Relaxed surfaces of GeWNi6 (P4/mmm)

Miller indices refer to the conventional cell with roughly a = 3.6 Å, c = 7.2 Å. A slab's termination, or an adsorbate's site, needn't be the most stable one. Unless it was free, the lattice is the bulk crystal's, which may come from another functional.

A (112) slab (5 Ge, 30 Ni and 5 W atoms), relaxed in r2SCAN:
40
Lattice="5.0171 0 0 0 8.8081 0 0 0 23.0105" pbc="T T F"
Ni 2.509 1.565 7.338
Ge 0 5.953 7.421
Ni 2.509 5.952 7.42
Ni 1.263 8.202 7.386
Ni 3.754 8.202 7.386
W 0 1.616 7.472
Ni 1.283 3.746 7.466
Ni 3.735 3.746 7.466
Ni 0 0.108 9.418
W 2.509 0.139 9.367
Ni 1.254 2.293 9.451
Ni 3.763 2.293 9.451
Ni 0 4.503 9.467
Ge 2.509 4.549 9.508
Ni 1.252 6.741 9.463
Ni 3.765 6.741 9.463
Ni 1.258 0.857 11.484
Ni 3.759 0.857 11.484
Ge 0 3.093 11.505
Ni 2.509 3.093 11.505
Ni 1.258 5.328 11.527
Ni 3.759 5.328 11.527
W 0 7.497 11.505
Ni 2.509 7.497 11.505
Ge 2.509 1.637 13.502
Ni 0 1.682 13.543
Ni 1.252 8.252 13.548
Ni 3.765 8.252 13.548
Ni 1.254 3.892 13.559
Ni 3.763 3.892 13.559
W 2.509 6.046 13.643
Ni 0 6.078 13.592
Ni 1.283 2.439 15.544
Ni 3.735 2.439 15.544
W 0 4.569 15.539
Ge 0 0.232 15.59
Ni 2.509 0.233 15.591
Ni 1.263 6.791 15.625
Ni 3.754 6.791 15.625
Ni 2.509 4.62 15.672

A (112) slab with H added as an adsorbate (10 Ge, 1 H, 60 Ni and 10 W atoms), relaxed in r2SCAN with the first 48 atoms held:
81
Lattice="-10.0342 0 0 -5.0171 -8.8081 0 0 0 23.0105" pbc="T T F"
Ni -12.543 -7.243 6.088
Ni -7.526 -7.243 6.088
Ni -8.771 -0.606 6.136
Ni -6.281 -0.606 6.136
Ni -3.754 -0.606 6.136
Ni -1.263 -0.606 6.136
W -10.034 -7.192 6.222
W -5.017 -7.192 6.222
Ni -11.317 -5.062 6.216
Ni -8.752 -5.062 6.216
Ni -6.3 -5.062 6.216
Ni -3.735 -5.062 6.216
Ge -10.034 -2.855 6.171
Ni -7.526 -2.856 6.17
Ge -5.017 -2.855 6.171
Ni -2.509 -2.856 6.17
W -12.543 -8.669 8.117
W -7.526 -8.669 8.117
Ni -10.034 -8.7 8.168
Ni -5.017 -8.7 8.168
Ni -11.288 -6.515 8.201
Ni -8.78 -6.515 8.201
Ni -6.271 -6.515 8.201
Ni -3.763 -6.515 8.201
Ni -10.034 -4.305 8.217
Ni -5.017 -4.305 8.217
Ni -8.782 -2.067 8.213
Ni -6.269 -2.067 8.213
Ni -3.765 -2.067 8.213
Ni -1.252 -2.067 8.213
Ge -7.526 -4.259 8.258
Ge -2.509 -4.259 8.258
Ni -13.793 -7.951 10.234
Ni -11.292 -7.951 10.234
Ni -8.776 -7.951 10.234
Ni -6.275 -7.951 10.234
Ni -12.543 -5.715 10.255
Ge -10.034 -5.715 10.255
Ni -7.526 -5.715 10.255
Ge -5.017 -5.715 10.255
Ni -11.292 -3.48 10.277
Ni -8.776 -3.48 10.277
Ni -6.275 -3.48 10.277
Ni -3.759 -3.48 10.277
W -10.034 -1.311 10.255
Ni -7.526 -1.311 10.255
W -5.017 -1.311 10.255
Ni -2.509 -1.311 10.255
Ge -7.525 -7.172 12.247
Ge -12.542 -7.176 12.259
Ni -10.041 -7.124 12.3
Ni -5.01 -7.124 12.3
Ni -11.287 -4.923 12.318
Ni -8.78 -4.916 12.306
Ni -6.271 -4.916 12.306
Ni -3.764 -4.923 12.318
Ni -10.036 -2.732 12.338
Ni -5.015 -2.732 12.338
Ni -3.763 -0.556 12.293
Ni -1.254 -0.556 12.293
Ni -8.779 -0.549 12.306
Ni -6.272 -0.549 12.306
W -7.525 -2.758 12.385
W -2.508 -2.764 12.388
Ge -10.028 -8.588 14.33
Ni -7.525 -8.582 14.339
Ge -5.023 -8.588 14.33
Ni -11.311 -6.374 14.331
Ni -8.749 -6.367 14.289
Ni -6.302 -6.367 14.289
Ni -3.74 -6.374 14.33
W -10.025 -4.229 14.289
W -5.025 -4.229 14.289
Ni -12.542 -8.561 14.42
Ni -7.525 -4.19 14.415
Ni -2.508 -4.177 14.406
Ni -8.762 -2.012 14.363
Ni -6.289 -2.012 14.363
Ni -3.754 -2.018 14.373
Ni -1.262 -2.018 14.373
H -12.543 -7.048 15.268

A (112) slab with H added as an adsorbate (10 Ge, 1 H, 60 Ni and 10 W atoms), relaxed in r2SCAN with the first 48 atoms held:
81
Lattice="-10.0342 0 0 -5.0171 -8.8081 0 0 0 23.0105" pbc="T T F"
Ni -12.543 -7.243 6.088
Ni -7.526 -7.243 6.088
Ni -8.771 -0.606 6.136
Ni -6.281 -0.606 6.136
Ni -3.754 -0.606 6.136
Ni -1.263 -0.606 6.136
W -10.034 -7.192 6.222
W -5.017 -7.192 6.222
Ni -11.317 -5.062 6.216
Ni -8.752 -5.062 6.216
Ni -6.3 -5.062 6.216
Ni -3.735 -5.062 6.216
Ge -10.034 -2.855 6.171
Ni -7.526 -2.856 6.17
Ge -5.017 -2.855 6.171
Ni -2.509 -2.856 6.17
W -12.543 -8.669 8.117
W -7.526 -8.669 8.117
Ni -10.034 -8.7 8.168
Ni -5.017 -8.7 8.168
Ni -11.288 -6.515 8.201
Ni -8.78 -6.515 8.201
Ni -6.271 -6.515 8.201
Ni -3.763 -6.515 8.201
Ni -10.034 -4.305 8.217
Ni -5.017 -4.305 8.217
Ni -8.782 -2.067 8.213
Ni -6.269 -2.067 8.213
Ni -3.765 -2.067 8.213
Ni -1.252 -2.067 8.213
Ge -7.526 -4.259 8.258
Ge -2.509 -4.259 8.258
Ni -13.793 -7.951 10.234
Ni -11.292 -7.951 10.234
Ni -8.776 -7.951 10.234
Ni -6.275 -7.951 10.234
Ni -12.543 -5.715 10.255
Ge -10.034 -5.715 10.255
Ni -7.526 -5.715 10.255
Ge -5.017 -5.715 10.255
Ni -11.292 -3.48 10.277
Ni -8.776 -3.48 10.277
Ni -6.275 -3.48 10.277
Ni -3.759 -3.48 10.277
W -10.034 -1.311 10.255
Ni -7.526 -1.311 10.255
W -5.017 -1.311 10.255
Ni -2.509 -1.311 10.255
Ge -7.526 -7.176 12.25
Ge -12.543 -7.165 12.266
Ni -10.047 -7.126 12.307
Ni -5.004 -7.126 12.307
Ni -11.283 -4.919 12.305
Ni -8.78 -4.919 12.303
Ni -6.272 -4.92 12.303
Ni -3.768 -4.919 12.305
Ni -10.036 -2.731 12.337
Ni -5.016 -2.731 12.337
Ni -8.782 -0.556 12.295
Ni -6.27 -0.555 12.295
Ni -3.765 -0.558 12.298
Ni -1.252 -0.558 12.298
W -7.526 -2.762 12.385
W -2.509 -2.767 12.391
Ni -12.543 -8.599 14.336
Ge -10.027 -8.586 14.339
Ni -7.525 -8.579 14.34
Ge -5.024 -8.586 14.339
Ni -11.294 -6.377 14.334
Ni -8.749 -6.365 14.291
Ni -6.3 -6.365 14.291
Ni -3.755 -6.377 14.334
W -10.016 -4.227 14.284
W -5.035 -4.227 14.284
Ni -7.525 -4.188 14.42
Ni -2.508 -4.211 14.434
Ni -8.771 -2.018 14.367
Ni -6.28 -2.018 14.367
Ni -3.752 -2.032 14.378
Ni -1.265 -2.032 14.378
H -12.543 -5.838 15.283

A (112) slab with Cl added as an adsorbate (1 Cl, 10 Ge, 60 Ni and 10 W atoms), relaxed in r2SCAN with the first 48 atoms held:
81
Lattice="-10.0342 0 0 -5.0171 -8.8081 0 0 0 23.0105" pbc="T T F"
Ni -12.543 -7.243 6.088
Ni -7.526 -7.243 6.088
Ni -8.771 -0.606 6.136
Ni -6.281 -0.606 6.136
Ni -3.754 -0.606 6.136
Ni -1.263 -0.606 6.136
W -10.034 -7.192 6.222
W -5.017 -7.192 6.222
Ni -11.317 -5.062 6.216
Ni -8.752 -5.062 6.216
Ni -6.3 -5.062 6.216
Ni -3.735 -5.062 6.216
Ge -10.034 -2.855 6.171
Ni -7.526 -2.856 6.17
Ge -5.017 -2.855 6.171
Ni -2.509 -2.856 6.17
W -12.543 -8.669 8.117
W -7.526 -8.669 8.117
Ni -10.034 -8.7 8.168
Ni -5.017 -8.7 8.168
Ni -11.288 -6.515 8.201
Ni -8.78 -6.515 8.201
Ni -6.271 -6.515 8.201
Ni -3.763 -6.515 8.201
Ni -10.034 -4.305 8.217
Ni -5.017 -4.305 8.217
Ni -8.782 -2.067 8.213
Ni -6.269 -2.067 8.213
Ni -3.765 -2.067 8.213
Ni -1.252 -2.067 8.213
Ge -7.526 -4.259 8.258
Ge -2.509 -4.259 8.258
Ni -13.793 -7.951 10.234
Ni -11.292 -7.951 10.234
Ni -8.776 -7.951 10.234
Ni -6.275 -7.951 10.234
Ni -12.543 -5.715 10.255
Ge -10.034 -5.715 10.255
Ni -7.526 -5.715 10.255
Ge -5.017 -5.715 10.255
Ni -11.292 -3.48 10.277
Ni -8.776 -3.48 10.277
Ni -6.275 -3.48 10.277
Ni -3.759 -3.48 10.277
W -10.034 -1.311 10.255
Ni -7.526 -1.311 10.255
W -5.017 -1.311 10.255
Ni -2.509 -1.311 10.255
Ge -12.543 -7.171 12.251
Ge -7.526 -7.176 12.297
Ni -10.013 -7.123 12.322
Ni -5.038 -7.123 12.322
Ni -11.288 -4.921 12.301
Ni -8.779 -4.933 12.326
Ni -6.272 -4.933 12.326
Ni -3.763 -4.921 12.301
Ni -10.031 -2.734 12.332
Ni -5.02 -2.734 12.332
Ni -8.777 -0.558 12.281
Ni -6.274 -0.558 12.281
Ni -3.753 -0.552 12.314
Ni -1.264 -0.552 12.314
W -7.526 -2.767 12.38
W -2.509 -2.762 12.38
Ni -12.543 -8.584 14.331
Ge -10.071 -8.625 14.304
Ge -4.98 -8.624 14.304
Ni -11.327 -6.366 14.296
Ni -3.725 -6.367 14.296
W -10.057 -4.219 14.28
W -4.994 -4.218 14.28
Ni -7.525 -8.58 14.444
Ni -8.792 -6.345 14.393
Ni -6.259 -6.344 14.393
Ni -7.526 -4.156 14.395
Ni -2.509 -4.191 14.416
Ni -8.771 -2.023 14.368
Ni -6.28 -2.022 14.369
Ni -3.746 -2.017 14.363
Ni -1.271 -2.018 14.362
Cl -7.525 -6.988 16.136

A (112) slab with Cl added as an adsorbate (1 Cl, 10 Ge, 60 Ni and 10 W atoms), relaxed in r2SCAN with the first 48 atoms held:
81
Lattice="-10.0342 0 0 -5.0171 -8.8081 0 0 0 23.0105" pbc="T T F"
Ni -12.543 -7.243 6.088
Ni -7.526 -7.243 6.088
Ni -8.771 -0.606 6.136
Ni -6.281 -0.606 6.136
Ni -3.754 -0.606 6.136
Ni -1.263 -0.606 6.136
W -10.034 -7.192 6.222
W -5.017 -7.192 6.222
Ni -11.317 -5.062 6.216
Ni -8.752 -5.062 6.216
Ni -6.3 -5.062 6.216
Ni -3.735 -5.062 6.216
Ge -10.034 -2.855 6.171
Ni -7.526 -2.856 6.17
Ge -5.017 -2.855 6.171
Ni -2.509 -2.856 6.17
W -12.543 -8.669 8.117
W -7.526 -8.669 8.117
Ni -10.034 -8.7 8.168
Ni -5.017 -8.7 8.168
Ni -11.288 -6.515 8.201
Ni -8.78 -6.515 8.201
Ni -6.271 -6.515 8.201
Ni -3.763 -6.515 8.201
Ni -10.034 -4.305 8.217
Ni -5.017 -4.305 8.217
Ni -8.782 -2.067 8.213
Ni -6.269 -2.067 8.213
Ni -3.765 -2.067 8.213
Ni -1.252 -2.067 8.213
Ge -7.526 -4.259 8.258
Ge -2.509 -4.259 8.258
Ni -13.793 -7.951 10.234
Ni -11.292 -7.951 10.234
Ni -8.776 -7.951 10.234
Ni -6.275 -7.951 10.234
Ni -12.543 -5.715 10.255
Ge -10.034 -5.715 10.255
Ni -7.526 -5.715 10.255
Ge -5.017 -5.715 10.255
Ni -11.292 -3.48 10.277
Ni -8.776 -3.48 10.277
Ni -6.275 -3.48 10.277
Ni -3.759 -3.48 10.277
W -10.034 -1.311 10.255
Ni -7.526 -1.311 10.255
W -5.017 -1.311 10.255
Ni -2.509 -1.311 10.255
Ge -12.545 -7.172 12.244
Ge -7.508 -7.152 12.274
Ni -10.046 -7.128 12.284
Ni -5.03 -7.132 12.297
Ni -11.288 -4.924 12.305
Ni -8.77 -4.929 12.309
Ni -3.777 -4.914 12.318
Ni -10.035 -2.732 12.33
Ni -5.024 -2.728 12.327
Ni -8.784 -0.558 12.29
Ni -6.274 -0.557 12.29
Ni -3.767 -0.551 12.291
Ni -1.254 -0.562 12.292
Ni -6.244 -4.904 12.355
W -7.529 -2.773 12.394
W -2.518 -2.768 12.379
Ni -3.702 -6.389 14.248
Ni -12.537 -8.577 14.336
Ge -10.045 -8.598 14.341
Ni -7.544 -8.614 14.325
Ge -5.006 -8.604 14.33
Ni -11.299 -6.366 14.301
Ni -8.789 -6.413 14.278
Ni -6.283 -6.43 14.317
W -10.045 -4.224 14.275
Ni -7.57 -4.185 14.439
W -4.969 -4.187 14.381
Ni -2.507 -4.197 14.405
Ni -8.775 -2.004 14.372
Ni -6.276 -1.997 14.357
Ni -3.754 -2.017 14.364
Ni -1.264 -2.016 14.362
Cl -6.111 -5.173 16.255

A (112) slab with Cl added as an adsorbate (1 Cl, 10 Ge, 60 Ni and 10 W atoms), relaxed in r2SCAN with the first 48 atoms held:
81
Lattice="-10.0342 0 0 -5.0171 -8.8081 0 0 0 23.0105" pbc="T T F"
Ni -12.543 -7.243 6.088
Ni -7.526 -7.243 6.088
Ni -8.771 -0.606 6.136
Ni -6.281 -0.606 6.136
Ni -3.754 -0.606 6.136
Ni -1.263 -0.606 6.136
W -10.034 -7.192 6.222
W -5.017 -7.192 6.222
Ni -11.317 -5.062 6.216
Ni -8.752 -5.062 6.216
Ni -6.3 -5.062 6.216
Ni -3.735 -5.062 6.216
Ge -10.034 -2.855 6.171
Ni -7.526 -2.856 6.17
Ge -5.017 -2.855 6.171
Ni -2.509 -2.856 6.17
W -12.543 -8.669 8.117
W -7.526 -8.669 8.117
Ni -10.034 -8.7 8.168
Ni -5.017 -8.7 8.168
Ni -11.288 -6.515 8.201
Ni -8.78 -6.515 8.201
Ni -6.271 -6.515 8.201
Ni -3.763 -6.515 8.201
Ni -10.034 -4.305 8.217
Ni -5.017 -4.305 8.217
Ni -8.782 -2.067 8.213
Ni -6.269 -2.067 8.213
Ni -3.765 -2.067 8.213
Ni -1.252 -2.067 8.213
Ge -7.526 -4.259 8.258
Ge -2.509 -4.259 8.258
Ni -13.793 -7.951 10.234
Ni -11.292 -7.951 10.234
Ni -8.776 -7.951 10.234
Ni -6.275 -7.951 10.234
Ni -12.543 -5.715 10.255
Ge -10.034 -5.715 10.255
Ni -7.526 -5.715 10.255
Ge -5.017 -5.715 10.255
Ni -11.292 -3.48 10.277
Ni -8.776 -3.48 10.277
Ni -6.275 -3.48 10.277
Ni -3.759 -3.48 10.277
W -10.034 -1.311 10.255
Ni -7.526 -1.311 10.255
W -5.017 -1.311 10.255
Ni -2.509 -1.311 10.255
Ge -12.541 -7.166 12.248
Ge -7.528 -7.166 12.248
Ni -10.034 -7.131 12.278
Ni -5.017 -7.12 12.275
Ni -11.291 -4.922 12.305
Ni -8.777 -4.922 12.305
Ni -10.034 -2.731 12.333
Ni -5.017 -2.741 12.33
Ni -8.783 -0.554 12.293
Ni -6.267 -0.557 12.293
Ni -3.767 -0.557 12.293
Ni -1.251 -0.554 12.293
Ni -6.245 -4.902 12.36
Ni -3.789 -4.902 12.36
W -7.52 -2.77 12.372
W -2.514 -2.77 12.372
Ni -12.534 -8.581 14.33
Ge -10.034 -8.588 14.336
Ni -7.535 -8.581 14.33
Ge -5.017 -8.587 14.343
Ni -11.304 -6.379 14.277
Ni -8.764 -6.379 14.277
Ni -6.292 -6.399 14.26
Ni -3.742 -6.399 14.26
W -10.034 -4.224 14.283
Ni -7.542 -4.186 14.382
Ni -2.492 -4.186 14.382
Ni -8.77 -2.008 14.357
Ni -6.279 -2.013 14.355
Ni -3.755 -2.013 14.355
Ni -1.264 -2.008 14.357
W -5.017 -4.199 14.543
Cl -5.017 -4.545 16.786
